Relaxed surfaces of W2B (I4/mcm)

Miller indices refer to the conventional cell with roughly a = 5.6 Å, c = 4.7 Å. A slab's termination, or an adsorbate's site, needn't be the most stable one. Unless it was free, the lattice is the bulk crystal's, which may come from another functional.

A (211) slab with C added as an adsorbate (B16CW32), relaxed in RPBE with the first 24 atoms held:
49
Lattice="3.7351 7.3272 0 -5.5339 7.3272 0 0 0 22.5182" pbc="T T F"
B -2.788 4.71 6.307
B 1.846 4.71 6.307
W -4.982 8.268 6.535
W -0.348 8.268 6.535
B 0.799 3.283 6.614
B -0.101 10.61 6.614
W -0.455 5.196 6.654
W -1.355 12.523 6.654
W -1.607 2.702 6.771
W -2.506 10.029 6.771
W -2.691 6.922 6.993
W 1.944 6.922 6.993
B -0.713 1.183 8.442
B -1.612 8.511 8.442
W -2.851 4.68 8.63
W 1.783 4.68 8.63
W -3.917 8.997 8.817
W 0.718 8.997 8.817
W -0.425 6.478 8.917
W -1.324 13.805 8.917
W -0.53 3.472 9.214
W -1.43 10.799 9.214
B -2.704 6.987 9.347
B 1.931 6.987 9.347
B 0.558 5.041 10.669
B -0.341 12.349 10.685
W -0.72 1.231 10.786
W -1.626 8.577 10.819
W -1.718 5.552 11.101
W -2.623 12.871 11.108
W -3.767 10.335 11.196
W 0.88 10.364 11.232
W -3.924 7.326 11.38
W 0.706 7.371 11.368
B -0.53 3.526 11.569
B -1.445 10.868 11.599
W -0.357 12.41 13.043
W 0.558 5.217 13.061
B -2.929 8.731 13.224
W 0.382 1.96 13.309
W -1.679 6.845 13.343
B 1.714 8.785 13.275
W -0.539 9.385 13.251
W 2.945 6.821 13.351
W -1.697 3.77 13.542
W -2.813 11.072 13.538
B -3.993 7.279 13.682
B 0.636 7.407 13.694
C 0.499 3.682 14.369

A (211) slab with C added as an adsorbate (B16CW32), relaxed in RPBE with the first 24 atoms held:
49
Lattice="3.7351 7.3272 0 -5.5339 7.3272 0 0 0 22.5182" pbc="T T F"
B -2.788 4.71 6.307
B 1.846 4.71 6.307
W -4.982 8.268 6.535
W -0.348 8.268 6.535
B 0.799 3.283 6.614
B -0.101 10.61 6.614
W -0.455 5.196 6.654
W -1.355 12.523 6.654
W -1.607 2.702 6.771
W -2.506 10.029 6.771
W -2.691 6.922 6.993
W 1.944 6.922 6.993
B -0.713 1.183 8.442
B -1.612 8.511 8.442
W -2.851 4.68 8.63
W 1.783 4.68 8.63
W -3.917 8.997 8.817
W 0.718 8.997 8.817
W -0.425 6.478 8.917
W -1.324 13.805 8.917
W -0.53 3.472 9.214
W -1.43 10.799 9.214
B -2.704 6.987 9.347
B 1.931 6.987 9.347
B 0.563 5.059 10.637
B -0.35 12.349 10.681
W -0.696 1.236 10.808
W -1.624 8.572 10.841
W -1.706 5.539 11.115
W -2.628 12.89 11.098
W -3.77 10.375 11.178
W 0.87 10.365 11.177
W -3.916 7.304 11.408
W 0.713 7.378 11.383
B -0.54 3.499 11.579
B -1.426 10.876 11.563
W 0.615 5.101 12.956
W -0.397 12.425 13.055
W -0.487 9.342 13.233
W 0.386 2.03 13.261
W 2.956 6.825 13.371
B -2.914 8.72 13.379
B 1.743 8.751 13.448
W -1.639 6.799 13.461
W -2.7 11.056 13.472
W -1.77 3.775 13.575
B 0.672 7.336 13.701
B -4.074 7.394 13.695
C -2.552 5.374 14.495

A (211) slab with O added as an adsorbate (B16OW32), relaxed in RPBE with the first 24 atoms held:
49
Lattice="3.7351 7.3272 0 -5.5339 7.3272 0 0 0 22.5182" pbc="T T F"
B -2.788 4.71 6.307
B 1.846 4.71 6.307
W -4.982 8.268 6.535
W -0.348 8.268 6.535
B 0.799 3.283 6.614
B -0.101 10.61 6.614
W -0.455 5.196 6.654
W -1.355 12.523 6.654
W -1.607 2.702 6.771
W -2.506 10.029 6.771
W -2.691 6.922 6.993
W 1.944 6.922 6.993
B -0.713 1.183 8.442
B -1.612 8.511 8.442
W -2.851 4.68 8.63
W 1.783 4.68 8.63
W -3.917 8.997 8.817
W 0.718 8.997 8.817
W -0.425 6.478 8.917
W -1.324 13.805 8.917
W -0.53 3.472 9.214
W -1.43 10.799 9.214
B -2.704 6.987 9.347
B 1.931 6.987 9.347
B 0.559 5.052 10.688
B -0.339 12.38 10.653
W -0.718 1.234 10.798
W -1.615 8.558 10.805
W -1.719 5.555 11.121
W -2.622 12.883 11.103
W -3.771 10.361 11.2
W 0.864 10.366 11.175
W 0.716 7.347 11.381
W -3.925 7.356 11.391
B -0.547 3.519 11.609
B -1.443 10.846 11.559
W -0.387 12.417 12.98
W 0.561 5.146 13.08
W 0.367 1.997 13.23
W -0.521 9.362 13.239
B -2.923 8.758 13.343
B 1.723 8.802 13.336
W 2.937 6.843 13.364
W -1.668 6.863 13.408
W -2.702 11.11 13.477
W -1.78 3.768 13.554
B -3.981 7.31 13.697
B 0.699 7.418 13.683
O -0.967 5.277 14.579

A (211) slab with O added as an adsorbate (B16OW32), relaxed in RPBE with the first 24 atoms held:
49
Lattice="3.7351 7.3272 0 -5.5339 7.3272 0 0 0 22.5182" pbc="T T F"
B -2.788 4.71 6.307
B 1.846 4.71 6.307
W -4.982 8.268 6.535
W -0.348 8.268 6.535
B 0.799 3.283 6.614
B -0.101 10.61 6.614
W -0.455 5.196 6.654
W -1.355 12.523 6.654
W -1.607 2.702 6.771
W -2.506 10.029 6.771
W -2.691 6.922 6.993
W 1.944 6.922 6.993
B -0.713 1.183 8.442
B -1.612 8.511 8.442
W -2.851 4.68 8.63
W 1.783 4.68 8.63
W -3.917 8.997 8.817
W 0.718 8.997 8.817
W -0.425 6.478 8.917
W -1.324 13.805 8.917
W -0.53 3.472 9.214
W -1.43 10.799 9.214
B -2.704 6.987 9.347
B 1.931 6.987 9.347
B 0.56 5.039 10.677
B -0.343 12.363 10.676
W -0.723 1.236 10.804
W -1.624 8.565 10.808
W -1.715 5.552 11.102
W -2.629 12.877 11.102
W -3.76 10.347 11.227
W 0.878 10.363 11.205
W -3.928 7.338 11.38
W 0.697 7.357 11.369
B -0.537 3.526 11.576
B -1.433 10.86 11.57
W 0.57 5.15 13.039
W -0.365 12.443 13.032
B 1.688 8.778 13.238
W -0.547 9.358 13.228
W 0.363 1.979 13.283
W -1.697 6.85 13.336
W 2.946 6.851 13.344
B -2.939 8.757 13.327
W -1.779 3.787 13.501
W -2.643 11.109 13.511
B -3.99 7.332 13.693
B 0.638 7.352 13.687
O 0.117 3.661 14.476

A (211) slab with O added as an adsorbate (B16OW32), relaxed in RPBE with the first 24 atoms held:
49
Lattice="3.7351 7.3272 0 -5.5339 7.3272 0 0 0 22.5182" pbc="T T F"
B -2.788 4.71 6.307
B 1.846 4.71 6.307
W -4.982 8.268 6.535
W -0.348 8.268 6.535
B 0.799 3.283 6.614
B -0.101 10.61 6.614
W -0.455 5.196 6.654
W -1.355 12.523 6.654
W -1.607 2.702 6.771
W -2.506 10.029 6.771
W -2.691 6.922 6.993
W 1.944 6.922 6.993
B -0.713 1.183 8.442
B -1.612 8.511 8.442
W -2.851 4.68 8.63
W 1.783 4.68 8.63
W -3.917 8.997 8.817
W 0.718 8.997 8.817
W -0.425 6.478 8.917
W -1.324 13.805 8.917
W -0.53 3.472 9.214
W -1.43 10.799 9.214
B -2.704 6.987 9.347
B 1.931 6.987 9.347
B 0.561 5.03 10.677
B -0.355 12.358 10.671
W -0.728 1.235 10.817
W -1.63 8.585 10.815
W -1.718 5.56 11.103
W -2.628 12.856 11.107
W -3.774 10.352 11.191
W 0.859 10.364 11.208
W -3.926 7.334 11.373
W 0.694 7.347 11.381
B -0.525 3.546 11.562
B -1.454 10.875 11.589
W 0.561 5.122 13.019
W -0.374 12.458 13.027
B -2.937 8.798 13.14
W 0.348 2.042 13.215
W -0.539 9.349 13.233
W 2.953 6.855 13.339
B 1.699 8.769 13.347
W -1.7 6.847 13.355
W -1.795 3.799 13.459
B 0.638 7.332 13.693
B -4.002 7.362 13.672
W -2.679 11.076 13.908
O -2.757 11.121 15.633
